Relaxed structures: F-43m GaAs(100) on R-3m CuAlO2(01-12)

2 cells of GaAs(100) on 2 of CuAlO2(01-12), with [001] along [2-1-10]; the film is strained by +4.1% and +0.3% in the plane and −2.0% along its normal. The learned potential PET-MAD placed the film on the substrate, for up to three pairs of terminations. DFT then relaxed up to 6 Å on each side of the interface, with the rest of the substrate held and the rest of the film rigid, and the same atoms of each slab alone.

The interface (16 Al, 16 As, 16 Cu, 16 Ga and 32 O atoms), relaxed in r2SCAN+rVV10:
96
Lattice="5.6686 0 0 0 5.8806 0 0 0 53.76" pbc="T T F"
O 1.416 2.818 7.132
O 4.25 2.818 7.132
Cu 1.417 1.032 7.62
Cu 4.252 1.032 7.62
Al 2.834 3.791 7.696
Al 5.668 3.791 7.696
O 1.416 5.087 8.041
O 4.251 5.087 8.041
O 2.833 3.541 9.53
O 5.668 3.541 9.53
Cu 0.001 1.752 10.001
Cu 2.835 1.752 10.001
Al 1.416 4.711 9.971
Al 4.25 4.711 9.971
O 0 5.853 10.479
O 2.834 5.853 10.479
O 1.417 4.255 11.827
O 4.251 4.255 11.827
Cu 1.417 2.466 12.337
Cu 4.252 2.466 12.337
Al 0 5.406 12.337
Al 2.834 5.406 12.337
O 1.417 0.677 12.855
O 4.252 0.677 12.855
O 0 4.937 14.176
O 2.834 4.937 14.176
Al 1.417 0.208 14.694
Al 4.252 0.208 14.694
Cu 0 3.148 14.694
Cu 2.834 3.148 14.694
O 0 1.36 15.213
O 2.834 1.36 15.213
O 1.417 5.62 16.534
O 4.252 5.62 16.534
Al 0 0.891 17.052
Al 2.834 0.891 17.052
Cu 1.417 3.832 17.052
Cu 4.252 3.832 17.052
O 1.417 2.043 17.57
O 4.252 2.043 17.57
O 0 0.422 18.892
O 2.834 0.422 18.892
Al 1.417 1.574 19.41
Al 4.252 1.574 19.41
Cu 0 4.515 19.41
Cu 2.834 4.515 19.41
O 0.005 2.726 19.923
O 2.829 2.728 19.92
O 1.422 1.114 21.266
O 4.248 1.128 21.261
Cu 4.255 5.228 21.736
Al 0.012 2.261 21.768
Al 2.824 2.278 21.766
Cu 1.414 5.215 21.79
O 4.25 3.436 22.201
O 1.42 3.423 22.279
O 5.653 1.836 23.655
O 2.852 1.888 23.686
Al 4.284 3.111 23.993
Cu 2.866 0.068 24.056
Cu 5.623 0.037 24.184
Al 1.383 3.046 24.157
O 5.645 4.113 24.579
O 2.865 4.153 24.603
Ga 2.898 4.422 26.576
As 4.499 0.196 26.981
As 1.36 2.704 27.02
Ga 0.056 4.387 28.419
Ga 2.938 1.424 28.485
As 1.497 5.828 29.842
As 4.325 2.928 29.854
Ga 0.08 1.437 31.217
Ga 2.91 4.38 31.238
As 1.495 2.909 32.612
As 4.329 5.849 32.612
Ga 2.912 1.438 33.996
Ga 0.077 4.379 33.996
As 4.329 2.909 35.381
As 1.495 5.849 35.381
Ga 0.077 1.438 36.765
Ga 2.912 4.379 36.765
As 1.495 2.909 38.15
As 4.329 5.849 38.15
Ga 2.912 1.438 39.534
Ga 0.077 4.379 39.534
As 4.329 2.909 40.918
As 1.495 5.849 40.918
Ga 0.077 1.438 42.303
Ga 2.912 4.379 42.303
As 1.492 2.915 43.677
As 4.328 5.846 43.68
Ga 2.91 1.444 45.092
Ga 0.076 4.378 45.104
As 4.138 3.091 46.577
As 1.677 5.683 46.574
Ga 0.07 1.444 46.655

The strained slab of F-43m GaAs(100) alone (16 As and 16 Ga atoms), relaxed in r2SCAN+rVV10:
32
Lattice="5.6686 0 0 0 5.8806 0 0 0 33.6" pbc="T T F"
Ga 2.918 4.375 6.86
As 4.517 0.136 6.98
As 1.319 2.735 6.98
Ga 2.918 1.435 8.467
Ga 0.083 4.375 8.481
As 4.336 2.9 9.884
As 1.501 5.849 9.883
Ga 0.085 1.434 11.267
Ga 2.919 4.375 11.264
As 1.503 2.903 12.65
As 4.337 5.844 12.65
Ga 2.92 1.433 14.034
Ga 0.086 4.374 14.034
As 4.337 2.903 15.419
As 1.503 5.844 15.419
Ga 0.086 1.433 16.803
Ga 2.92 4.374 16.803
As 1.503 2.903 18.188
As 4.337 5.844 18.188
Ga 2.92 1.433 19.572
Ga 0.086 4.374 19.572
As 4.337 2.903 20.957
As 1.503 5.844 20.957
Ga 0.086 1.433 22.341
Ga 2.92 4.374 22.341
As 1.5 2.91 23.715
As 4.337 5.841 23.718
Ga 2.918 1.439 25.13
Ga 0.084 4.372 25.142
As 4.147 3.085 26.616
As 1.685 5.677 26.612
Ga 0.078 1.439 26.693

The interface (16 Al, 16 As, 16 Cu, 16 Ga and 32 O atoms), relaxed in r2SCAN+rVV10:
96
Lattice="5.6686 0 0 0 5.8806 0 0 0 56" pbc="T T F"
O 1.416 2.818 7.083
O 4.25 2.818 7.083
Cu 1.417 1.032 7.572
Cu 4.252 1.032 7.572
Al 2.834 3.791 7.648
Al 5.668 3.791 7.648
O 1.416 5.087 7.993
O 4.251 5.087 7.993
O 2.833 3.541 9.481
O 5.668 3.541 9.481
Al 1.416 4.711 9.923
Al 4.25 4.711 9.923
Cu 0.001 1.752 9.953
Cu 2.835 1.752 9.953
O 0 5.853 10.43
O 2.834 5.853 10.43
O 1.417 4.255 11.779
O 4.251 4.255 11.779
Cu 1.417 2.466 12.289
Cu 4.252 2.466 12.289
Al 0 5.406 12.289
Al 2.834 5.406 12.289
O 1.417 0.677 12.807
O 4.252 0.677 12.807
O 0 4.937 14.128
O 2.834 4.937 14.128
Al 1.417 0.208 14.646
Al 4.252 0.208 14.646
Cu 0 3.148 14.646
Cu 2.834 3.148 14.646
O 0 1.36 15.164
O 2.834 1.36 15.164
O 1.417 5.62 16.486
O 4.252 5.62 16.486
Al 0 0.891 17.004
Al 2.834 0.891 17.004
Cu 1.417 3.832 17.004
Cu 4.252 3.832 17.004
O 1.417 2.043 17.522
O 4.252 2.043 17.522
O 0 0.422 18.843
O 2.834 0.422 18.843
Al 1.417 1.574 19.361
Al 4.252 1.574 19.361
Cu 0 4.515 19.361
Cu 2.834 4.515 19.361
O 2.839 2.728 19.874
O 5.666 2.728 19.875
O 1.419 1.122 21.206
O 4.255 1.11 21.214
Al 2.842 2.263 21.726
Al 5.667 2.264 21.727
Cu 1.422 5.227 21.693
Cu 4.252 5.208 21.717
O 1.421 3.444 22.165
O 4.255 3.423 22.218
O 0.034 1.845 23.602
O 2.806 1.835 23.586
Al 1.417 3.144 23.98
Cu 0.021 0.025 24.087
Cu 2.816 0.021 24.145
Al 4.263 3.084 24.086
O 0.013 4.119 24.587
O 2.825 4.084 24.604
As 3.925 1.155 26.177
Ga 3.084 2.462 27.939
Ga 5.179 0.294 27.951
As 1.276 1.401 29.23
As 4.121 4.324 29.175
Ga 5.524 2.868 30.616
Ga 2.681 5.773 30.595
As 4.1 1.377 31.985
As 1.273 4.323 31.998
Ga 2.689 2.853 33.375
Ga 5.523 5.793 33.375
As 1.272 1.382 34.759
As 4.106 4.323 34.759
Ga 5.523 2.853 36.144
Ga 2.689 5.793 36.144
As 4.106 1.382 37.528
As 1.272 4.323 37.528
Ga 2.689 2.853 38.913
Ga 5.523 5.793 38.913
As 1.272 1.382 40.297
As 4.106 4.323 40.297
Ga 5.523 2.853 41.682
Ga 2.689 5.793 41.682
As 4.106 1.382 43.066
As 1.272 4.323 43.066
Ga 2.697 2.829 44.452
Ga 5.509 5.813 44.457
As 4.1 4.322 45.838
As 1.27 1.383 45.878
Ga 0.214 3.228 47.141
Ga 2.318 5.41 47.14
As 1.23 4.359 48.914

The strained slab of F-43m GaAs(100) alone (16 As and 16 Ga atoms), relaxed in r2SCAN+rVV10:
32
Lattice="5.6686 0 0 0 5.8806 0 0 0 35.84" pbc="T T F"
As 4.143 1.383 6.528
Ga 5.158 0.28 8.298
Ga 3.075 2.435 8.299
As 1.285 1.356 9.614
As 4.115 4.301 9.565
Ga 5.546 2.853 10.993
Ga 2.696 5.752 10.999
As 4.123 1.362 12.376
As 1.286 4.301 12.394
Ga 2.704 2.831 13.767
Ga 5.539 5.771 13.767
As 1.287 1.361 15.151
As 4.122 4.301 15.151
Ga 5.539 2.831 16.535
Ga 2.704 5.771 16.535
As 4.122 1.361 17.92
As 1.287 4.301 17.92
Ga 2.704 2.831 19.304
Ga 5.539 5.771 19.304
As 1.287 1.361 20.689
As 4.122 4.301 20.689
Ga 5.539 2.831 22.073
Ga 2.704 5.771 22.073
As 4.122 1.361 23.458
As 1.287 4.301 23.458
Ga 2.713 2.807 24.843
Ga 5.525 5.791 24.849
As 4.116 4.3 26.23
As 1.286 1.362 26.27
Ga 0.23 3.206 27.533
Ga 2.334 5.389 27.532
As 1.245 4.338 29.306
